Relaxed crystal structures

Au2Al (Pnma), relaxed in r2SCAN:
{"group": "Pnma", "cell": {"a": 6.801, "b": 3.245, "c": 8.959}, "sites": [["Au", "4c", 0.0851, 0.25, 0.1153], ["Au", "4c", 0.1491, 0.25, 0.4231], ["Al", "4c", 0.1333, 0.25, 0.7222]]}

LaAu2 (Imma), relaxed in PBEsol:
{"group": "Imma", "cell": {"a": 4.677, "b": 7.131, "c": 8.26}, "sites": [["La", "4e", 0, 0.25, 0.0327], ["Au", "8h", 0, 0.0348, 0.6637]]}

RbAu3Ga2 (Pnma), relaxed in r2SCAN:
{"group": "Pnma", "cell": {"a": 13.419, "b": 5.64, "c": 7.043}, "sites": [["Rb", "4c", 0.0727, 0.25, 0.0992], ["Au", "4c", 0.2853, 0.25, 0.3905], ["Au", "4c", 0.29, 0.25, 0.7991], ["Au", "4c", 0.4952, 0.25, 0.923], ["Ga", "8d", 0.1541, 0.5026, 0.6033]]}

SrAuCd (Pnma), relaxed in r2SCAN:
{"group": "Pnma", "cell": {"a": 7.711, "b": 4.547, "c": 8.925}, "sites": [["Sr", "4c", 0.0373, 0.25, 0.1843], ["Au", "4c", 0.2628, 0.25, 0.8774], ["Cd", "4c", 0.1438, 0.25, 0.5622]]}

CaAuCd (Pnma), relaxed in r2SCAN:
{"group": "Pnma", "cell": {"a": 7.369, "b": 4.352, "c": 8.802}, "sites": [["Ca", "4c", 0.0424, 0.25, 0.1809], ["Au", "4c", 0.251, 0.25, 0.8704], ["Cd", "4c", 0.1412, 0.25, 0.5599]]}

Au2Ga (Cmc21), relaxed in r2SCAN:
{"group": "Cmc2_1", "cell": {"a": 3.362, "b": 17.85, "c": 6.875}, "sites": [["Au", "4a", 0, 0.0356, 0], ["Au", "4a", 0, 0.1771, 0.4011], ["Au", "4a", 0, 0.3298, 0.5458], ["Au", "4a", 0, 0.4137, 0.1761], ["Ga", "4a", 0, 0.2098, 0.7709], ["Ga", "4a", 0, 0.4405, 0.8035]]}
